Relaxed structures from a DFT study of these cases:
- a Ga dangling bond (backed by two Sb and one O) with added H near the interface of Al2O3 on Ga-terminated GaSb(001)
- a Ga dangling bond (backed by two Sb and one O) near the interface of Al2O3 on Ga-terminated GaSb(001)

They can include metastable forms and reference structures, such as a clean host or a free molecule. Learned potentials proposed many of the starting structures, and made any amorphous part.

A periodic cell (Al62Ga48H3O104Sb40, charge -1), relaxed in r2SCAN:
257
Lattice="12.2634 0 0 0 12.2634 0 -0.6517 0.1208 28.6474" pbc="T T T"
Ga 2.51 0.001 0.004
O 9.074 8.478 0.027
Ga 2.766 6.545 0.328
Ga 5.938 2.772 0.359
Ga 0.254 8.499 0.361
Ga 7.219 9.109 0.396
Ga 8.486 6.591 0.494
H 7.173 7.514 1.074
Sb 10.744 1.844 1.41
Sb 4.237 1.359 1.748
Sb 4.572 7.954 1.669
Sb 7.432 4.468 1.82
Sb 1.369 10.558 1.758
Sb 7.962 11.117 1.767
Sb 1.607 4.699 1.859
Sb 10.678 7.352 1.908
Ga 11.965 12.202 3.084
Ga 5.802 6.147 3.22
Ga 9.156 9.193 3.246
Ga 6.026 12.167 3.232
Ga 9.168 3.051 3.252
Ga 2.995 3.021 3.374
Ga 3.006 9.182 3.359
Ga -0.077 5.974 3.5
Sb 1.312 1.462 4.721
Sb 7.518 7.63 4.718
Sb 7.564 1.507 4.753
Sb 10.623 10.691 4.815
Sb 4.461 4.594 4.87
Sb 1.478 7.632 4.872
Sb 4.507 10.72 4.879
Sb 10.598 4.495 4.956
Ga 6.065 3.074 6.303
Ga 9.059 6.18 6.333
Ga -0.069 9.197 6.332
Ga 9.083 12.23 6.323
Ga 2.919 12.262 6.331
Ga -0.089 2.97 6.428
Ga 2.946 6.09 6.431
Ga 6.045 9.132 6.381
Sb 4.495 1.544 7.819
Sb 7.501 4.655 7.836
Sb 10.674 7.657 7.849
Sb 10.665 1.398 7.904
Sb 1.435 10.69 7.902
Sb 7.565 10.712 7.894
H 7.577 1.543 7.981
Sb 1.404 4.577 7.951
Sb 4.478 7.608 7.956
Ga 8.502 2.495 8.908
Ga 2.982 3.018 9.404
Ga 9.15 9.181 9.362
Ga 5.99 12.263 9.399
Ga 5.986 6.045 9.481
Ga -0.214 6.056 9.495
Ga 2.87 9.095 9.46
Ga -0.069 12.197 9.475
Sb 10.445 4.431 10.801
Sb 7.665 7.571 10.822
Sb 4.408 10.711 10.839
Sb 1.434 1.541 10.953
Sb 10.643 10.684 11.011
Sb 7.42 1.51 11.104
Sb 4.479 4.467 11.058
Sb 1.323 7.579 11.062
Ga 6.08 9.159 12.111
Ga -0.105 3.206 12.37
Ga 9.157 6.057 12.426
Ga 2.952 12.243 12.442
Ga 2.895 5.994 12.546
Ga 9.123 12.301 12.473
Ga -0.16 9.166 12.667
Ga 5.936 2.985 12.8
Sb 4.698 7.587 13.654
Sb 7.456 10.674 13.72
Sb 10.686 1.639 13.929
Sb 7.649 4.655 14.119
Sb 1.448 10.802 14.085
Sb 1.387 4.465 14.195
Sb 10.411 7.658 14.188
Sb 4.275 1.353 14.258
Ga 3.415 9.313 15.081
Ga 5.707 11.67 15.398
Ga 0.051 0.352 15.514
Ga 11.842 5.908 15.538
Ga 6.29 6.456 15.548
Ga 8.472 9.052 15.489
Ga 9.475 3.342 15.57
Ga 2.415 2.514 15.866
O 2.373 7.899 16.018
O 4.826 10.106 16.111
O 5.968 2.917 16.332
O 10.753 4.591 16.347
O 4.416 5.611 16.306
O 6.948 8.175 16.259
O -0.352 9.455 16.391
O 6.974 0.081 16.631
O 1.146 1.358 16.609
Al 0.865 8.345 16.838
O 9.032 10.272 16.916
O 8.766 2.327 16.973
H 3.156 3.179 17.035
Al 3.391 6.812 17.011
Al 7.063 1.807 17.091
Al 5.401 4.339 17.099
O 11.306 12.183 17.086
O 0.313 6.706 17.198
Al 10.785 10.505 17.169
O 6.7 5.543 17.311
Al 5.779 8.987 17.391
O 4.246 8.169 17.831
O 11.27 2.475 17.878
Al 11.474 4.174 17.909
Al 7.847 11.241 17.91
Al 0.119 1.012 18.343
O 6.217 10.516 18.262
O 1.573 8.938 18.381
Al 9.741 1.71 18.467
O 0.926 4.295 18.48
O 9.072 6.937 18.513
O 4.592 3.867 18.645
O 2.725 6.217 18.579
Al 7.456 6.434 18.605
O 8.54 0.345 18.745
O 6.437 1.857 18.753
O 1.127 11.736 18.815
O 4.072 0.484 18.889
Al 0.779 6.077 18.87
O 6.532 7.944 18.896
O 11.12 10.144 18.878
O 11.203 5.441 19.104
Al 3.186 8.727 19.113
Al 4.768 2.128 19.165
Al 0.586 10.157 19.194
O 1.535 1.755 19.4
Al 5.146 11.322 19.467
Al 3.686 5.058 19.563
O 3.573 10.375 19.633
Al 2.474 0.229 19.677
O 8.85 2.698 19.686
O 8.324 10.098 19.683
O 11.009 1.048 19.755
Al 10.169 6.652 19.773
Al 1.161 3.353 19.957
Al 7.621 1.296 20.095
O 7.418 5.42 20.116
Al 9.964 9.905 20.143
Al 7.007 9.017 20.174
O 0.751 6.993 20.346
O 2.599 4.185 20.635
O 10.18 8.252 20.605
O 6.124 0.17 20.653
O 4.754 5.942 20.675
O 4.197 2.201 20.846
O 5.728 10.05 20.787
Al 8.063 3.886 20.944
O 3.272 8.263 20.889
O 0.811 9.741 20.852
Al 10.305 1.815 21.243
O -0.059 3.558 21.198
O 6.899 2.601 21.25
O 2.683 11.798 21.388
O 8.847 0.707 21.45
Al 6.464 6.135 21.537
O 10.368 6.079 21.575
Al 3.406 10.106 21.569
O 7.149 7.895 21.662
Al 1.325 7.996 21.658
O 10.506 10.615 21.732
O 9.569 3.46 21.849
Al 3.838 6.865 21.886
Al 5.527 1.858 21.953
Al 3.055 3.125 22.048
Al 10.94 4.5 21.979
Al 6.182 11.292 22.071
O 1.78 1.862 22.217
Al 10.526 7.7 22.223
Al -0.078 10.201 22.294
O 7.315 4.886 22.474
Al 9.203 11.626 22.466
O 7.775 10.531 22.573
O 11.373 1.586 22.706
O 2.297 6.646 22.689
O -0.209 8.405 22.712
Al 1.998 0.274 22.824
O 2.204 9.347 22.822
O 4.664 10.632 22.872
O 5.185 6.563 22.996
O 6.154 0.634 23.109
Al 0.452 2.857 23.06
Al 7.688 8.814 23.134
O 4.507 2.854 23.158
O 1.974 3.964 23.272
O 0.52 11.58 23.284
O 9.29 8.021 23.465
O 11.614 4.29 23.57
O 9.876 12.139 23.972
O 3.297 0.481 24.072
Al 7.818 4.416 24.052
Al 2.083 5.508 24.094
Al 11.602 0.484 24.162
Al 4.24 11.27 24.438
Al 1.944 9.123 24.532
Al 6.949 1.282 24.577
Al 4.002 2.051 24.631
O 8.073 2.717 24.597
O 9.186 5.34 24.616
Al 5.091 5.894 24.615
O 6.91 9.023 24.683
O 0.52 1.81 24.753
Al 9.494 7.016 24.964
O 6.457 4.905 25.141
O 3.579 5.137 25.054
Al 11.348 4.974 25.178
O 2.981 10.345 25.197
O 7.634 12.099 25.196
O 0.816 5.606 25.301
O 2.326 7.582 25.301
O 0.398 9.13 25.41
O 5.46 1.628 25.529
O 11.086 6.788 25.576
Al 9.415 12.005 25.734
O 5.146 7.228 25.758
Al 7.009 10.475 25.827
O 5.362 11.308 25.803
O 11.297 11.819 25.813
O 3.006 2.647 25.901
Al 0.526 7.3 26.035
Al 9.185 2.947 26.121
O 10.744 3.695 26.208
O 8.62 7.832 26.179
Al 1.297 2.323 26.269
Al 6.772 7.802 26.309
Al -0.138 10.444 26.505
O 8.758 10.52 26.479
Al 3.589 7.495 26.576
O 9.205 1.264 26.704
Al 3.181 4.366 26.739
Al 5.171 0.487 26.921
Al 6.565 4.645 26.959
Al 3.01 10.5 26.976
O 7.894 3.487 27.248
O 1.412 3.852 27.24
O 6.421 9.31 27.163
Al 9.289 9.084 27.28
O 1.333 10.961 27.31
O 4.931 3.992 27.43
O 6.969 6.315 27.436
O 3.111 6.04 27.493
O 3.48 8.944 27.475
O 11.005 9.457 27.513
O 3.623 12.105 27.525
O 0.842 1.469 27.79
O 0.694 7.469 27.869
O 6.236 1.297 28.102
Ga 8.112 1.656 28.27
Ga 0.249 3.135 28.643

A periodic cell (Al62Ga48H3O104Sb40, charge +1), relaxed in HSE06:
257
Lattice="12.2634 0 0 0 12.2634 0 -0.6517 0.1208 28.6474" pbc="T T T"
Ga 0.95 3.006 0.006
O 9.097 8.474 0.019
Ga 5.94 2.761 0.341
Ga 2.762 6.543 0.316
Ga 0.242 8.501 0.349
Ga 7.27 9.123 0.378
Ga 8.481 6.594 0.477
H 7.166 7.531 1.08
Sb 10.736 1.845 1.388
Sb 4.234 1.349 1.733
Sb 4.568 7.948 1.661
Sb 1.365 10.555 1.744
Sb 7.434 4.464 1.803
Sb 7.974 11.109 1.799
Sb 1.63 4.692 1.878
Sb 10.666 7.352 1.901
Ga 11.942 12.203 3.025
Ga 9.172 3.045 3.215
Ga 5.804 6.136 3.195
Ga 5.983 12.127 3.194
Ga 2.986 9.162 3.336
Ga 9.142 9.166 3.254
Ga 3.035 3.016 3.381
Ga 12.172 5.959 3.475
Sb 1.319 1.44 4.681
Sb 7.533 1.497 4.689
Sb 7.51 7.599 4.729
Sb 10.635 10.693 4.797
Sb 10.58 4.486 4.936
Sb 4.506 4.585 4.89
Sb 1.466 7.609 4.85
Sb 4.489 10.694 4.862
Ga 8.967 12.159 6.227
Ga 6.068 3.002 6.299
Ga 9.045 6.143 6.337
Ga -0.065 9.183 6.308
Ga 2.905 12.239 6.295
Ga -0.051 2.997 6.352
Ga 2.949 6.085 6.406
Ga 6.022 9.111 6.357
Sb 10.782 1.205 7.701
Sb 4.466 1.527 7.803
Sb 10.64 7.674 7.816
Sb 1.421 4.557 7.931
Sb 7.5 4.585 7.86
Sb 4.473 7.594 7.944
Sb 1.454 10.655 7.881
Sb 7.54 10.689 7.891
H 9.83 2.204 8.792
Ga 2.998 3.025 9.412
Ga -0.133 6.154 9.388
Ga 9.149 9.186 9.371
Ga 5.971 12.265 9.352
Ga 5.96 6.023 9.463
Ga 2.904 9.102 9.455
Ga -0.037 12.12 9.489
Ga 8.764 3.331 9.772
Sb 7.636 7.571 10.794
Sb 4.426 10.734 10.844
Sb 1.435 1.526 10.922
Sb 10.645 4.679 11.008
Sb 10.626 10.678 11.021
Sb 7.395 1.507 11.085
Sb 4.472 4.471 11.072
Sb 1.345 7.61 11.068
Ga 6.072 9.158 12.115
Ga -0.06 3.101 12.448
Ga 2.951 12.25 12.448
Ga 9.049 6.16 12.533
Ga 9.109 12.298 12.477
Ga 2.895 6.007 12.553
Ga -0.161 9.177 12.68
Ga 5.908 2.976 12.82
Sb 4.7 7.586 13.66
Sb 7.443 10.674 13.719
Sb 10.655 1.616 13.958
Sb 1.456 10.8 14.084
Sb 1.389 4.482 14.185
Sb 7.619 4.633 14.153
Sb 10.416 7.698 14.23
Sb 4.274 1.349 14.269
Ga 3.425 9.312 15.094
Ga 5.712 11.672 15.425
Ga 0.07 0.342 15.528
Ga 8.46 9.074 15.512
Ga 9.476 3.352 15.598
Ga 11.845 5.915 15.553
Ga 6.27 6.453 15.586
Ga 2.419 2.53 15.864
O 2.393 7.915 16.029
O 4.827 10.111 16.106
O 6.932 8.185 16.245
O 5.981 2.925 16.331
O 10.772 4.583 16.341
O 4.446 5.642 16.316
O -0.347 9.444 16.378
O 6.983 0.084 16.629
O 1.154 1.38 16.583
Al 0.881 8.354 16.849
O 9.042 10.282 16.911
O 8.762 2.337 16.977
H 3.171 3.26 16.989
Al 3.404 6.829 17.035
Al 7.064 1.805 17.106
Al 5.405 4.335 17.116
O 11.332 12.17 17.078
O 0.341 6.705 17.177
Al 10.799 10.497 17.171
O 6.707 5.541 17.319
Al 5.785 8.992 17.414
O 11.258 2.473 17.872
Al 11.486 4.17 17.915
O 4.248 8.186 17.856
Al 7.857 11.237 17.939
O 6.211 10.534 18.257
Al 0.1 1.017 18.372
O 1.584 8.956 18.382
Al 9.727 1.732 18.487
O 0.93 4.29 18.487
O 9.072 6.908 18.516
O 4.58 3.86 18.646
O 2.731 6.208 18.575
Al 7.456 6.427 18.624
O 8.529 0.366 18.745
O 6.425 1.857 18.756
O 1.123 11.751 18.825
O 4.062 0.486 18.904
Al 0.787 6.074 18.867
O 6.554 7.957 18.885
O 11.133 10.139 18.876
O 11.222 5.462 19.077
Al 3.186 8.741 19.139
Al 4.765 2.123 19.187
Al 0.597 10.168 19.202
O 1.516 1.765 19.402
Al 5.146 11.326 19.487
Al 3.683 5.053 19.573
O 8.343 10.106 19.648
Al 2.464 0.251 19.694
O 8.826 2.715 19.689
O 3.575 10.382 19.671
O 10.994 1.069 19.758
Al 10.178 6.649 19.769
Al 1.158 3.358 19.974
Al 7.613 1.31 20.106
O 7.398 5.42 20.127
Al 9.976 9.906 20.142
Al 7.032 9.022 20.171
O 0.76 7.001 20.332
O 2.597 4.186 20.645
O 10.165 8.25 20.597
O 6.103 0.192 20.671
O 4.741 5.954 20.678
O 5.773 10.066 20.771
O 4.184 2.202 20.855
O 3.256 8.274 20.908
O 0.82 9.743 20.853
Al 8.045 3.89 20.959
O -0.071 3.563 21.202
Al 10.297 1.822 21.258
O 6.887 2.6 21.261
O 8.847 0.709 21.449
O 2.641 11.813 21.396
Al 6.453 6.141 21.544
O 10.376 6.078 21.559
Al 3.341 10.123 21.581
O 7.151 7.899 21.658
Al 1.315 7.99 21.657
O 10.51 10.614 21.729
O 9.56 3.463 21.849
Al 3.829 6.872 21.891
Al 5.517 1.837 21.953
Al 10.931 4.5 21.988
Al 3.051 3.126 22.059
Al 6.178 11.287 22.069
O 1.77 1.873 22.222
Al 10.516 7.699 22.213
Al -0.068 10.196 22.301
O 7.306 4.891 22.478
Al 9.207 11.627 22.464
O 7.779 10.531 22.571
O 11.368 1.595 22.712
O 2.291 6.656 22.698
O -0.221 8.402 22.7
Al 1.974 0.288 22.838
O 2.162 9.361 22.833
O 4.64 10.633 22.846
O 5.178 6.567 22.995
O 6.142 0.621 23.12
Al 0.446 2.866 23.063
Al 7.691 8.813 23.129
O 4.499 2.836 23.162
O 1.97 3.97 23.278
O 0.505 11.585 23.289
O 9.285 8.006 23.459
O 11.611 4.297 23.574
O 9.87 12.146 23.972
O 3.28 0.473 24.079
Al 7.803 4.419 24.054
Al 2.075 5.512 24.097
Al 11.595 0.488 24.161
Al 4.234 11.265 24.422
Al 1.934 9.119 24.541
Al 6.936 1.28 24.579
Al 3.994 2.038 24.631
O 8.052 2.722 24.602
O 9.171 5.332 24.625
Al 5.085 5.902 24.613
O 6.912 9.023 24.68
O 0.519 1.81 24.754
Al 9.491 7.006 24.959
O 6.447 4.913 25.143
O 3.574 5.149 25.057
Al 11.348 4.973 25.183
O 2.989 10.329 25.195
O 7.628 12.107 25.21
O 0.812 5.606 25.309
O 2.316 7.582 25.311
O 0.391 9.125 25.418
O 5.448 1.617 25.535
O 11.08 6.781 25.576
Al 9.411 12.013 25.73
O 5.146 7.232 25.76
Al 7.013 10.476 25.814
O 5.357 11.298 25.792
O 11.291 11.822 25.813
O 3.004 2.653 25.898
Al 0.518 7.296 26.038
Al 9.18 2.962 26.101
O 10.738 3.701 26.21
O 8.619 7.832 26.17
Al 1.298 2.328 26.26
Al 6.773 7.809 26.296
Al -0.141 10.448 26.498
O 8.759 10.525 26.47
Al 3.586 7.489 26.573
O 9.201 1.279 26.697
Al 3.182 4.368 26.728
Al 5.172 0.469 26.913
Al 6.561 4.652 26.952
Al 3.018 10.483 26.969
O 7.89 3.49 27.249
O 1.417 3.848 27.246
O 6.435 9.315 27.16
Al 9.29 9.086 27.258
O 1.339 10.954 27.305
O 4.932 3.993 27.438
O 6.973 6.319 27.435
O 3.111 6.036 27.496
O 3.478 8.931 27.486
O 11.003 9.462 27.511
O 3.629 12.084 27.537
O 0.858 1.474 27.793
O 0.682 7.461 27.881
O 6.237 1.286 28.102
Ga 8.104 1.688 28.234
Ga 1.865 12.369 28.622

A periodic cell (Al62Ga48H3O104Sb40, net moment 1 μB), relaxed in HSE06:
257
Lattice="12.2634 0 0 0 12.2634 0 -0.6517 0.1208 28.6474" pbc="T T T"
Ga 0.96 2.997 0.027
O 9.091 8.466 0.018
Ga 5.951 2.754 0.34
Ga 2.766 6.54 0.323
Ga 0.247 8.494 0.353
Ga 7.26 9.112 0.385
Ga 8.486 6.58 0.478
H 7.171 7.514 1.079
Sb 10.751 1.841 1.4
Sb 4.258 1.341 1.729
Sb 4.575 7.939 1.671
Sb 1.373 10.546 1.749
Sb 7.436 4.457 1.81
Sb 7.98 11.1 1.793
Sb 1.645 4.691 1.887
Sb 10.68 7.315 1.885
Ga 11.962 12.198 3.048
Ga 9.178 3.042 3.23
Ga 5.812 6.133 3.212
Ga 9.16 9.135 3.229
Ga 6.006 12.128 3.209
Ga 2.996 9.157 3.349
Ga 3.067 3.012 3.369
Ga 12.176 5.945 3.491
Sb 1.354 1.452 4.665
Sb 7.552 1.491 4.711
Sb 7.522 7.599 4.732
Sb 10.634 10.653 4.769
Sb 4.517 4.577 4.901
Sb 1.469 7.604 4.859
Sb 4.499 10.696 4.868
Sb 10.585 4.475 4.958
Ga 9.016 12.14 6.217
Ga -0.033 2.962 6.348
Ga 6.094 3.018 6.324
Ga -0.065 9.183 6.316
Ga 2.911 12.244 6.301
Ga 2.953 6.078 6.418
Ga 9.03 6.13 6.359
Ga 6.037 9.116 6.366
Sb 10.886 1.109 7.619
Sb 4.479 1.528 7.81
Sb 10.643 7.665 7.823
Sb 1.411 4.552 7.933
Sb 7.5 4.593 7.905
Sb 4.48 7.597 7.946
Sb 1.463 10.653 7.883
Sb 7.553 10.706 7.892
H 9.772 2.204 8.77
Ga 2.995 3.024 9.411
Ga -0.148 6.137 9.414
Ga 2.907 9.097 9.441
Ga 9.149 9.187 9.37
Ga 5.99 12.282 9.38
Ga 5.955 6.025 9.464
Ga -0.031 12.115 9.474
Ga 8.848 3.237 9.69
Sb 7.631 7.576 10.798
Sb 4.422 10.737 10.838
Sb 1.423 1.53 10.92
Sb 10.601 4.682 11.018
Sb 10.621 10.692 11.018
Sb 7.384 1.557 11.102
Sb 4.466 4.475 11.075
Sb 1.343 7.615 11.066
Ga 6.067 9.165 12.113
Ga -0.078 3.123 12.434
Ga 2.945 12.256 12.441
Ga 9.086 0.056 12.461
Ga 9.05 6.172 12.537
Ga 2.886 6.009 12.551
Ga -0.169 9.183 12.672
Ga 5.888 2.971 12.824
Sb 4.695 7.589 13.661
Sb 7.44 10.682 13.72
Sb 10.651 1.62 13.952
Sb 7.612 4.638 14.147
Sb 1.451 10.805 14.081
Sb 1.383 4.479 14.19
Sb 10.411 7.71 14.236
Sb 4.254 1.351 14.278
Ga 3.421 9.318 15.09
Ga 5.703 11.676 15.418
Ga 0.057 0.345 15.525
Ga 11.838 5.919 15.547
Ga 8.458 9.081 15.509
Ga 9.468 3.353 15.591
Ga 6.272 6.457 15.579
Ga 2.405 2.525 15.87
O 2.388 7.918 16.032
O 4.822 10.113 16.111
O 5.972 2.924 16.343
O 10.763 4.59 16.343
O 4.433 5.637 16.319
O 6.933 8.187 16.253
O -0.345 9.456 16.397
O 6.974 0.087 16.634
O 1.136 1.377 16.601
Al 0.877 8.355 16.851
O 9.036 10.288 16.92
O 8.759 2.337 16.98
H 3.155 3.241 17.007
Al 3.399 6.831 17.032
Al 7.06 1.809 17.109
Al 5.397 4.339 17.115
O 11.318 12.178 17.085
O 0.334 6.709 17.184
Al 10.792 10.505 17.179
O 6.696 5.545 17.324
Al 5.78 8.996 17.408
O 11.255 2.482 17.881
Al 11.481 4.178 17.911
O 4.246 8.185 17.857
Al 7.848 11.247 17.93
O 6.21 10.532 18.264
Al 0.103 1.022 18.357
O 1.581 8.953 18.388
Al 9.726 1.732 18.487
O 0.927 4.296 18.488
O 9.064 6.91 18.524
O 4.578 3.863 18.65
O 2.729 6.216 18.581
Al 7.448 6.429 18.625
O 8.525 0.364 18.75
O 6.422 1.855 18.762
O 1.122 11.752 18.826
O 4.059 0.484 18.907
Al 0.784 6.079 18.868
O 6.546 7.956 18.892
O 11.129 10.146 18.884
O 11.217 5.462 19.084
Al 3.184 8.736 19.139
Al 4.76 2.125 19.183
Al 0.593 10.169 19.201
O 1.516 1.767 19.403
Al 5.144 11.324 19.489
Al 3.679 5.056 19.573
Al 2.46 0.253 19.695
O 8.823 2.713 19.692
O 8.34 10.104 19.664
O 3.574 10.377 19.673
O 10.992 1.07 19.759
Al 10.173 6.649 19.773
Al 1.154 3.361 19.971
Al 7.612 1.309 20.107
O 7.395 5.418 20.13
Al 9.973 9.906 20.147
Al 7.028 9.021 20.173
O 0.758 6.998 20.339
O 2.594 4.186 20.645
O 10.17 8.25 20.599
O 6.098 0.19 20.676
O 4.739 5.952 20.681
O 5.768 10.065 20.777
O 4.183 2.203 20.855
O 3.255 8.272 20.911
O 0.818 9.744 20.854
Al 8.043 3.887 20.959
O -0.07 3.563 21.203
Al 10.297 1.82 21.258
O 6.886 2.597 21.266
O 2.642 11.812 21.397
O 8.846 0.707 21.453
Al 6.452 6.139 21.546
O 10.372 6.078 21.564
Al 3.341 10.122 21.58
O 7.148 7.896 21.662
Al 1.315 7.99 21.659
O 10.509 10.612 21.735
O 9.56 3.462 21.849
Al 3.828 6.869 21.894
Al 5.515 1.831 21.951
Al 10.93 4.499 21.987
Al 3.05 3.125 22.059
Al 6.176 11.285 22.073
O 1.769 1.871 22.226
Al 10.518 7.699 22.214
Al -0.068 10.195 22.302
O 7.303 4.887 22.479
Al 9.205 11.625 22.467
O 7.777 10.53 22.576
O 11.368 1.594 22.714
O 2.29 6.654 22.701
O -0.22 8.401 22.702
Al 1.975 0.286 22.84
O 2.161 9.36 22.834
O 4.637 10.631 22.848
O 5.176 6.563 22.998
O 6.14 0.618 23.123
Al 0.446 2.866 23.065
Al 7.69 8.812 23.131
O 4.496 2.83 23.162
O 1.97 3.97 23.277
O 0.505 11.585 23.29
O 9.287 8.01 23.459
O 11.611 4.298 23.572
O 9.871 12.146 23.973
O 3.28 0.469 24.081
Al 7.803 4.415 24.055
Al 2.076 5.511 24.101
Al 11.595 0.487 24.165
Al 4.234 11.262 24.426
Al 1.935 9.115 24.543
Al 6.936 1.275 24.583
Al 3.993 2.034 24.633
O 8.052 2.717 24.602
O 9.169 5.336 24.615
Al 5.086 5.897 24.617
O 6.911 9.019 24.679
O 0.518 1.808 24.758
Al 9.491 7.007 24.958
O 6.447 4.906 25.144
O 3.575 5.144 25.058
Al 11.346 4.971 25.181
O 2.989 10.326 25.196
O 7.63 12.101 25.208
O 0.811 5.601 25.311
O 2.317 7.575 25.308
O 0.393 9.121 25.418
O 5.447 1.612 25.535
O 11.081 6.779 25.572
Al 9.412 12.007 25.731
O 5.147 7.228 25.761
Al 7.014 10.47 25.817
O 5.361 11.294 25.79
O 11.292 11.815 25.812
O 3.003 2.65 25.897
Al 0.519 7.292 26.041
Al 9.177 2.952 26.108
O 10.73 3.698 26.199
O 8.62 7.831 26.169
Al 1.297 2.324 26.269
Al 6.775 7.803 26.302
Al -0.14 10.443 26.503
O 8.761 10.518 26.469
Al 3.586 7.484 26.575
O 9.204 1.27 26.698
Al 3.183 4.363 26.734
Al 5.176 0.463 26.916
Al 6.563 4.645 26.955
Al 3.016 10.48 26.971
O 7.89 3.483 27.25
O 6.434 9.31 27.16
O 1.419 3.843 27.251
Al 9.29 9.082 27.265
O 1.339 10.952 27.304
O 4.933 3.988 27.434
O 6.975 6.312 27.431
O 3.112 6.032 27.496
O 3.477 8.928 27.482
O 11.003 9.456 27.512
O 3.632 12.078 27.532
O 0.866 1.468 27.8
O 0.688 7.458 27.877
O 6.249 1.277 28.094
Ga 8.116 1.666 28.251
Ga 1.872 12.365 28.636
